Relaxed surfaces of GaInF4 (Pnma)

Miller indices refer to the conventional cell with roughly a = 5.3 Å, b = 12.8 Å, c = 5.1 Å. A slab's termination, or an adsorbate's site, needn't be the most stable one. Unless it was free, the lattice is the bulk crystal's, which may come from another functional.

A (010) slab (16 F, 4 Ga and 4 In atoms), relaxed in r2SCAN:
24
Lattice="5.0652 0 0 0 5.3225 0 0 0 27.152" pbc="T T F"
In 2.552 0.45 7.584
F 1.994 2.483 8.62
F 0.601 5.243 8.652
F 4.016 1.547 9.903
F 3.515 4.273 9.875
Ga 5.059 0.007 10.387
Ga 2.525 2.683 10.366
F 1.012 3.773 10.847
F 1.494 1.126 10.877
F 4.459 0.131 12.136
F 3.14 2.828 12.106
In 0.11 2.074 13.571
In 2.422 4.735 13.581
F 4.457 0.167 15.046
F 3.139 2.792 15.016
F 1.521 1.112 16.305
F 1.039 3.787 16.275
Ga 0.008 0.022 16.786
Ga 2.539 2.668 16.765
F 3.582 4.209 17.249
F 4.083 1.611 17.277
F 1.932 2.581 18.5
F 0.539 5.144 18.532
In 5.045 3.112 19.568

A (010) slab (16 F, 4 Ga and 4 In atoms), relaxed in r2SCAN with the first 10 atoms held:
24
Lattice="5.0652 0 0 0 5.3225 0 0 0 25.882" pbc="T T F"
In 0.106 2.053 10.853
In 2.427 4.715 10.853
F 4.464 0.126 12.306
F 3.133 2.787 12.306
F 1.492 1.118 13.576
F 1.041 3.779 13.576
Ga 0 0 14.056
Ga 2.533 2.661 14.056
F 4.024 1.543 14.535
F 3.573 4.205 14.535
F 4.001 1.428 6.874
F 3.597 4.089 6.874
Ga 2.628 2.583 7.563
Ga 4.97 5.244 7.563
F 1.486 1.025 7.652
F 1.046 3.686 7.652
F 4.46 0.048 9.326
F 3.138 2.709 9.326
F 1.927 2.554 15.782
F 0.605 5.215 15.782
In 2.839 2.566 17.788
In 4.759 5.227 17.788
F 1.282 1.216 18.332
F 1.25 3.878 18.332
